Relaxed crystal structures

Cs6Mn3Cl14 (P3), relaxed in r2SCAN+U+rVV10:
{"group": "P3", "cell": {"a": 12.214, "c": 6.226}, "sites": [["Cs", "3d", 0.0421, 0.4642, 0], ["Cs", "3d", 0.2904, 0.2086, 0.474], ["Mn", "1a", 0, 0, 0.0313], ["Mn", "1b", "1/3", "2/3", 0.5552], ["Mn", "1c", "2/3", "1/3", 0.7348], ["Cl", "1a", 0, 0, 0.6533], ["Cl", "1b", "1/3", "2/3", 0.1764], ["Cl", "3d", 0.0586, 0.2065, 0.1479], ["Cl", "3d", 0.1896, 0.7316, 0.6678], ["Cl", "3d", 0.4908, 0.2728, 0.9465], ["Cl", "3d", 0.5497, 0.1577, 0.5233]]}

Cs6Mn3Cl14 (P3), relaxed in r2SCANh:
{"group": "P3", "cell": {"a": 12.204, "c": 6.743}, "sites": [["Cs", "3d", 0.0459, 0.4604, 0], ["Cs", "3d", 0.2864, 0.2078, 0.5045], ["Mn", "1a", 0, 0, 0.0665], ["Mn", "1b", "1/3", "2/3", 0.5651], ["Mn", "1c", "2/3", "1/3", 0.7492], ["Cl", "1a", 0, 0, 0.7177], ["Cl", "1b", "1/3", "2/3", 0.2161], ["Cl", "3d", 0.0555, 0.2029, 0.1891], ["Cl", "3d", 0.1898, 0.7269, 0.6882], ["Cl", "3d", 0.4923, 0.2751, 0.9439], ["Cl", "3d", 0.5497, 0.1592, 0.5551]]}

Cs3MnCl6 (I4/mmm), relaxed in r2SCAN+U+rVV10:
{"group": "I4/mmm", "cell": {"a": 7.498, "c": 12.375}, "sites": [["Cs", "2a", 0, 0, 0], ["Cs", "4d", 0, 0.5, 0.25], ["Mn", "2b", 0, 0, 0.5], ["Cl", "4e", 0, 0, 0.2737], ["Cl", "8j", 0.198, 0.5, 0]]}

Cs2Mn2Cl7 (Cmmm), relaxed in r2SCAN+U+rVV10:
{"group": "Cmmm", "cell": {"a": 9.172, "b": 15.201, "c": 4.755}, "sites": [["Cs", "4i", 0, 0.2998, 0], ["Mn", "4h", 0.2305, 0, 0.5], ["Cl", "2c", 0.5, 0, 0.5], ["Cl", "4g", 0.2025, 0, 0], ["Cl", "8q", 0.1989, 0.1503, 0.5]]}

Cs4Mn3Cl10 (I4/mmm), relaxed in r2SCAN+U+rVV10:
{"group": "I4/mmm", "cell": {"a": 5.099, "c": 37.121}, "sites": [["Cs", "4e", 0, 0, 0.2987], ["Cs", "4e", 0, 0, 0.4322], ["Mn", "2a", 0, 0, 0], ["Mn", "4e", 0, 0, 0.1381], ["Cl", "4c", 0, 0.5, 0], ["Cl", "4e", 0, 0, 0.0686], ["Cl", "4e", 0, 0, 0.2056], ["Cl", "8g", 0, 0.5, 0.1363]]}

Cs3Mn2Cl8 (R-3m), relaxed in r2SCAN+U+rVV10:
{"group": "R-3m", "cell": {"a": 7.105, "c": 28.569}, "sites": [["Cs", "3a", 0, 0, 0], ["Cs", "6c", 0, 0, 0.2062], ["Mn", "6c", 0, 0, 0.4051], ["Cl", "6c", 0, 0, 0.3245], ["Cl", "18h", 0.1613, 0.8387, 0.1031]]}
